Relaxed structures from a DFT study of an adlayer of AlF on Al-terminated γ-TiAl(110)

They can include metastable forms and reference structures, such as a clean host or a free molecule. Learned potentials proposed many of the starting structures, and made any amorphous part.

A slab (Al64F16Ti36), relaxed in rev-vdW-DF2 with the first 48 atoms held:
116
Lattice="12.1905 0 0 -4.0635 11.2331 0 0 0 27.5" pbc="T T F"
Al 0 1.404 6
Al 4.064 1.404 6
Al 8.127 1.404 6
Al 0 4.212 6
Al 4.064 4.212 6
Al 8.127 4.212 6
Al 0 7.021 6
Al 4.064 7.021 6
Al 8.127 7.021 6
Al 0 9.829 6
Al 4.064 9.829 6
Al 8.127 9.829 6
Ti 2.032 0 7.404
Ti 6.095 0 7.404
Ti 10.159 0 7.404
Ti 2.032 2.808 7.404
Ti 6.095 2.808 7.404
Ti 10.159 2.808 7.404
Ti -2.032 5.617 7.404
Ti 2.032 5.617 7.404
Ti 6.095 5.617 7.404
Ti -2.032 8.425 7.404
Ti 2.032 8.425 7.404
Ti 6.095 8.425 7.404
Al 0 1.404 8.808
Al 4.064 1.404 8.808
Al 8.127 1.404 8.808
Al 0 4.212 8.808
Al 4.064 4.212 8.808
Al 8.127 4.212 8.808
Al 0 7.021 8.808
Al 4.064 7.021 8.808
Al 8.127 7.021 8.808
Al 0 9.829 8.808
Al 4.064 9.829 8.808
Al 8.127 9.829 8.808
Ti 2.032 0 10.212
Ti 6.095 0 10.212
Ti 10.159 0 10.212
Ti 2.032 2.808 10.212
Ti 6.095 2.808 10.212
Ti 10.159 2.808 10.212
Ti -2.032 5.617 10.212
Ti 2.032 5.617 10.212
Ti 6.095 5.617 10.212
Ti -2.032 8.425 10.212
Ti 2.032 8.425 10.212
Ti 6.095 8.425 10.212
Al 0.006 1.403 11.566
Al 4.07 1.394 11.642
Al 8.118 1.398 11.607
Al 0.002 4.246 11.594
Al 4.056 4.213 11.613
Al 8.131 4.232 11.601
Al -0.001 7 11.622
Al 4.056 7.006 11.61
Al 8.137 7.021 11.627
Al 0.004 9.828 11.62
Al 4.062 9.824 11.622
Al 8.127 9.828 11.624
Ti 10.159 2.833 12.897
Ti 6.083 11.218 12.95
Ti 1.998 2.771 12.992
Ti 6.107 2.797 13.009
Ti 6.103 5.613 12.98
Ti 2.047 8.419 12.984
Ti 6.099 8.424 13.034
Ti -2.041 8.452 13.033
Ti -2.041 11.232 13.034
Ti 6.13 0.006 13.089
Ti -2.037 5.636 13.227
Ti 2.02 5.584 13.208
Al -0.081 1.414 14.227
Al -0.009 4.18 14.228
Al 8.158 1.42 14.348
Al 4.022 4.13 14.302
Al 8.146 4.187 14.309
Al 0.008 7.048 14.259
Al 4.035 7.026 14.3
Al 4.131 1.415 14.439
Al 8.158 7.089 14.358
Al 0.077 9.819 14.363
Al 4.144 9.818 14.429
Al 8.036 9.869 14.463
Al 2.001 2.4 15.649
Al 10.174 2.741 15.603
Al 6.105 3.411 15.68
Al 6.046 7.775 15.735
Al 2.109 8.535 15.654
Al -1.98 8.92 15.683
Al 10.231 0.23 15.789
Al 2.172 11.114 15.852
Al 1.64 5.548 16.347
Al -1.741 5.722 16.349
Al 4.691 5.542 16.431
Al 7.391 5.609 16.482
F 1.52 3.742 16.774
F -1.787 7.511 16.837
F 1.382 1.218 16.948
F 10.454 3.918 16.923
F 1.776 7.319 16.926
Al -3.292 10.747 17.03
F -0.047 5.688 17.12
F 5.882 2.393 17.2
Al -0.023 10.139 17.237
Al 4.256 1.525 17.313
F 5.509 8.56 17.273
F 7.208 0.179 17.386
F 3.194 5.435 17.427
F 8.896 5.693 17.47
Al 4.176 9.858 17.518
F 5.592 10.975 17.466
F 3.516 2.477 18.471
F 0.092 9.127 18.562
F 8.335 10.569 18.582
F 3.615 9.285 18.966

A slab (Al65F17Ti36), relaxed in rev-vdW-DF2 with the first 48 atoms held:
118
Lattice="12.1905 0 0 -4.0635 11.2331 0 0 0 27.5" pbc="T T F"
Al 0 1.404 6
Al 4.064 1.404 6
Al 8.127 1.404 6
Al 0 4.212 6
Al 4.064 4.212 6
Al 8.127 4.212 6
Al 0 7.021 6
Al 4.064 7.021 6
Al 8.127 7.021 6
Al 0 9.829 6
Al 4.064 9.829 6
Al 8.127 9.829 6
Ti 2.032 0 7.404
Ti 6.095 0 7.404
Ti 10.159 0 7.404
Ti 2.032 2.808 7.404
Ti 6.095 2.808 7.404
Ti 10.159 2.808 7.404
Ti -2.032 5.617 7.404
Ti 2.032 5.617 7.404
Ti 6.095 5.617 7.404
Ti -2.032 8.425 7.404
Ti 2.032 8.425 7.404
Ti 6.095 8.425 7.404
Al 0 1.404 8.808
Al 4.064 1.404 8.808
Al 8.127 1.404 8.808
Al 0 4.212 8.808
Al 4.064 4.212 8.808
Al 8.127 4.212 8.808
Al 0 7.021 8.808
Al 4.064 7.021 8.808
Al 8.127 7.021 8.808
Al 0 9.829 8.808
Al 4.064 9.829 8.808
Al 8.127 9.829 8.808
Ti 2.032 0 10.212
Ti 6.095 0 10.212
Ti 10.159 0 10.212
Ti 2.032 2.808 10.212
Ti 6.095 2.808 10.212
Ti 10.159 2.808 10.212
Ti -2.032 5.617 10.212
Ti 2.032 5.617 10.212
Ti 6.095 5.617 10.212
Ti -2.032 8.425 10.212
Ti 2.032 8.425 10.212
Ti 6.095 8.425 10.212
Al 0.007 1.424 11.63
Al 4.053 1.407 11.585
Al 8.128 1.401 11.612
Al 0.015 4.235 11.628
Al 4.048 4.22 11.637
Al 8.14 4.214 11.615
Al -0.005 6.996 11.586
Al 4.068 7.009 11.63
Al 8.133 7.011 11.623
Al -0.02 9.826 11.621
Al 4.068 9.835 11.566
Al 8.131 9.839 11.609
Ti 2.02 8.406 12.945
Ti 1.992 0.031 13.049
Ti 10.168 0.029 13.008
Ti 6.097 2.804 12.992
Ti 6.095 5.619 13.007
Ti -2.057 8.45 13.038
Ti 6.139 8.453 13.016
Ti 2.001 11.207 13.013
Ti 2.037 2.801 13.064
Ti 10.191 2.788 13.059
Ti 10.158 5.608 13.156
Ti 2.072 5.643 13.329
Al 4.16 1.404 14.218
Al -0.047 7.069 14.174
Al 4.019 9.801 14.166
Al 7.963 1.33 14.329
Al 8.168 4.118 14.306
Al -0.008 4.162 14.268
Al 8.155 7.02 14.345
Al 4.076 4.16 14.373
Al 4.215 7.106 14.373
Al -0.03 9.839 14.418
Al 8.12 9.82 14.372
Al -0.035 1.323 14.575
Al 2.054 8.124 15.612
Al 9.926 2.226 15.656
Al 2.047 2.347 15.655
Al 6.137 3.372 15.75
Al 5.925 10.636 15.692
Al -2.052 8.825 15.765
Al 2.036 10.737 15.921
Al -1.713 5.698 15.961
Al 6.423 7.94 16.158
Al 1.734 5.354 16.268
Al 7.565 5.505 16.479
Al 4.88 5.679 16.516
F -0.205 5.037 16.787
F -1.536 7.317 16.777
F 2.918 1.28 16.873
F 1.911 3.653 16.898
F 1.372 7.024 16.942
Al 4.049 9.285 17.031
Al -0.843 10.74 17.081
Al 7.851 1.041 17.161
F 6.451 2.313 17.215
F 9.235 5.252 17.254
Al -0.193 1.438 17.446
F 10.552 2.556 17.381
F 3.321 5.574 17.399
F 0.838 10.957 17.539
F 7.389 8.501 17.664
Al -3.332 9.51 18.159
F 7.813 11.003 18.175
F 4.079 8.773 18.622
F -1.805 10.654 18.554
F 8.417 1.123 18.729
F 0.699 2.131 18.666
F -3.063 8.627 19.539

A slab (Al65F17Ti36), relaxed in rev-vdW-DF2 with the first 48 atoms held:
118
Lattice="12.1905 0 0 -4.0635 11.2331 0 0 0 27.5" pbc="T T F"
Al 0 1.404 6
Al 4.064 1.404 6
Al 8.127 1.404 6
Al 0 4.212 6
Al 4.064 4.212 6
Al 8.127 4.212 6
Al 0 7.021 6
Al 4.064 7.021 6
Al 8.127 7.021 6
Al 0 9.829 6
Al 4.064 9.829 6
Al 8.127 9.829 6
Ti 2.032 0 7.404
Ti 6.095 0 7.404
Ti 10.159 0 7.404
Ti 2.032 2.808 7.404
Ti 6.095 2.808 7.404
Ti 10.159 2.808 7.404
Ti -2.032 5.617 7.404
Ti 2.032 5.617 7.404
Ti 6.095 5.617 7.404
Ti -2.032 8.425 7.404
Ti 2.032 8.425 7.404
Ti 6.095 8.425 7.404
Al 0 1.404 8.808
Al 4.064 1.404 8.808
Al 8.127 1.404 8.808
Al 0 4.212 8.808
Al 4.064 4.212 8.808
Al 8.127 4.212 8.808
Al 0 7.021 8.808
Al 4.064 7.021 8.808
Al 8.127 7.021 8.808
Al 0 9.829 8.808
Al 4.064 9.829 8.808
Al 8.127 9.829 8.808
Ti 2.032 0 10.212
Ti 6.095 0 10.212
Ti 10.159 0 10.212
Ti 2.032 2.808 10.212
Ti 6.095 2.808 10.212
Ti 10.159 2.808 10.212
Ti -2.032 5.617 10.212
Ti 2.032 5.617 10.212
Ti 6.095 5.617 10.212
Ti -2.032 8.425 10.212
Ti 2.032 8.425 10.212
Ti 6.095 8.425 10.212
Al 0.01 1.423 11.632
Al 4.052 1.411 11.585
Al 8.121 1.396 11.608
Al 0.015 4.229 11.604
Al 4.044 4.222 11.644
Al 8.14 4.21 11.603
Al 0 7 11.591
Al 4.065 7.009 11.637
Al 8.136 7.017 11.613
Al -0.014 9.826 11.621
Al 4.064 9.829 11.57
Al 8.132 9.84 11.608
Ti 1.997 0.035 13.04
Ti 10.162 0.018 13.006
Ti 6.089 2.81 12.991
Ti 10.171 2.766 13.036
Ti 6.113 5.62 12.983
Ti 2.033 8.404 12.979
Ti 6.135 8.445 13.015
Ti -2.048 8.458 13.038
Ti 2 11.204 13.02
Ti 2.05 2.811 13.096
Ti -2.029 5.614 13.113
Ti 2.034 5.64 13.307
Al 4.154 1.417 14.223
Al -0.075 4.107 14.202
Al -0.057 7.087 14.189
Al 4.032 9.788 14.173
Al 7.953 1.325 14.324
Al 8.177 4.115 14.286
Al 8.166 7.022 14.323
Al 4.079 4.219 14.415
Al 4.251 7.06 14.411
Al 8.126 9.819 14.37
Al -0.031 9.853 14.411
Al -0.007 1.321 14.576
Al 9.925 2.197 15.635
Al 2.069 2.391 15.715
Al 6.147 3.371 15.734
Al 2.11 7.989 15.676
Al 5.938 10.624 15.69
Al -2.042 8.855 15.772
Al -1.77 5.72 15.904
Al 2.058 10.631 15.926
Al 1.47 5.274 16.067
Al 6.488 7.964 16.167
Al 7.565 5.504 16.446
Al 4.941 5.697 16.663
F -0.28 5.017 16.773
F -1.54 7.32 16.761
F 2.98 1.32 16.892
F 2.034 3.795 16.909
F 1.607 6.78 17.029
Al 4.112 9.193 17.045
Al 7.81 1.024 17.139
Al -0.833 10.764 17.091
F 6.431 2.306 17.197
F 9.219 5.258 17.23
Al -0.204 1.429 17.41
F 10.534 2.533 17.363
F 0.855 10.892 17.545
F 7.479 8.493 17.672
F 3.9 5.55 17.967
Al -3.293 9.544 18.201
F 7.827 11.021 18.193
F 0.749 2.176 18.551
F -1.791 10.706 18.569
F 8.406 1.103 18.693
F 4.155 8.938 18.692
F -3.023 8.684 19.592

A slab (Al65F17Ti36), relaxed in rev-vdW-DF2 with the first 48 atoms held:
118
Lattice="12.1905 0 0 -4.0635 11.2331 0 0 0 27.5" pbc="T T F"
Al 0 1.404 6
Al 4.064 1.404 6
Al 8.127 1.404 6
Al 0 4.212 6
Al 4.064 4.212 6
Al 8.127 4.212 6
Al 0 7.021 6
Al 4.064 7.021 6
Al 8.127 7.021 6
Al 0 9.829 6
Al 4.064 9.829 6
Al 8.127 9.829 6
Ti 2.032 0 7.404
Ti 6.095 0 7.404
Ti 10.159 0 7.404
Ti 2.032 2.808 7.404
Ti 6.095 2.808 7.404
Ti 10.159 2.808 7.404
Ti -2.032 5.617 7.404
Ti 2.032 5.617 7.404
Ti 6.095 5.617 7.404
Ti -2.032 8.425 7.404
Ti 2.032 8.425 7.404
Ti 6.095 8.425 7.404
Al 0 1.404 8.808
Al 4.064 1.404 8.808
Al 8.127 1.404 8.808
Al 0 4.212 8.808
Al 4.064 4.212 8.808
Al 8.127 4.212 8.808
Al 0 7.021 8.808
Al 4.064 7.021 8.808
Al 8.127 7.021 8.808
Al 0 9.829 8.808
Al 4.064 9.829 8.808
Al 8.127 9.829 8.808
Ti 2.032 0 10.212
Ti 6.095 0 10.212
Ti 10.159 0 10.212
Ti 2.032 2.808 10.212
Ti 6.095 2.808 10.212
Ti 10.159 2.808 10.212
Ti -2.032 5.617 10.212
Ti 2.032 5.617 10.212
Ti 6.095 5.617 10.212
Ti -2.032 8.425 10.212
Ti 2.032 8.425 10.212
Ti 6.095 8.425 10.212
Al 0.02 1.415 11.597
Al 8.099 1.402 11.616
Al 0.002 4.21 11.636
Al 4.062 4.213 11.608
Al 8.122 4.197 11.619
Al 0 7.012 11.552
Al 4.077 7.027 11.591
Al 8.127 7.021 11.589
Al -0.002 9.828 11.628
Al 4.048 9.843 11.615
Al 8.144 9.85 11.637
Al 4.065 1.391 11.657
Ti 10.156 0.032 12.959
Ti 6.049 2.817 13.038
Ti 10.151 2.774 13.04
Ti 2.056 5.625 12.996
Ti 6.106 5.638 12.961
Ti 10.12 5.596 13.035
Ti -2.04 8.407 12.982
Ti 2.04 8.392 12.983
Ti 6.105 8.478 13.008
Ti 2.063 2.811 13.084
Ti -1.998 11.231 13.064
Ti 1.991 11.188 13.129
Al -0.019 6.997 14.141
Al 0.069 1.389 14.256
Al 7.991 1.405 14.286
Al 4.11 7.039 14.314
Al 8.105 7.076 14.287
Al 4.119 9.805 14.334
Al -0.037 4.228 14.418
Al 4.016 4.23 14.373
Al 8.17 4.192 14.355
Al -0.04 9.729 14.43
Al 4.163 1.391 14.531
Al 8.131 9.856 14.505
Al 10.124 1.684 15.678
Al 6.1 3.402 15.73
Al 1.977 8.046 15.702
Al -2.054 8.251 15.67
Al 2.162 2.491 15.767
Al 6.123 8.237 15.763
Al 2.204 10.771 16.001
Al 7.428 5.742 16.442
Al 10.258 4.875 16.515
Al 4.845 5.64 16.484
Al 0.783 4.965 16.7
F -1.66 6.75 16.676
Al -2.597 10.69 16.667
F 1.323 1.296 16.921
F 10.062 3.078 16.892
Al 5.239 10.764 16.875
F 1.437 6.547 16.988
F 5.993 2.355 17.233
F 1.988 3.766 17.186
Al -0.057 9.885 17.212
Al 4.434 1.306 17.275
Al 3.984 8.112 17.437
F 3.5 11.178 17.356
F 8.787 5.235 17.567
F -0.571 4.849 17.851
F 4.056 6.301 17.976
F -3.492 10.525 18.302
F 0.069 8.793 18.484
F 6.043 10.71 18.558
F 3.738 1.956 18.653
F 7.287 8.218 18.687
F 4.042 8.85 18.937
Al 7.39 9.79 19.243
F 7.577 10.129 20.838
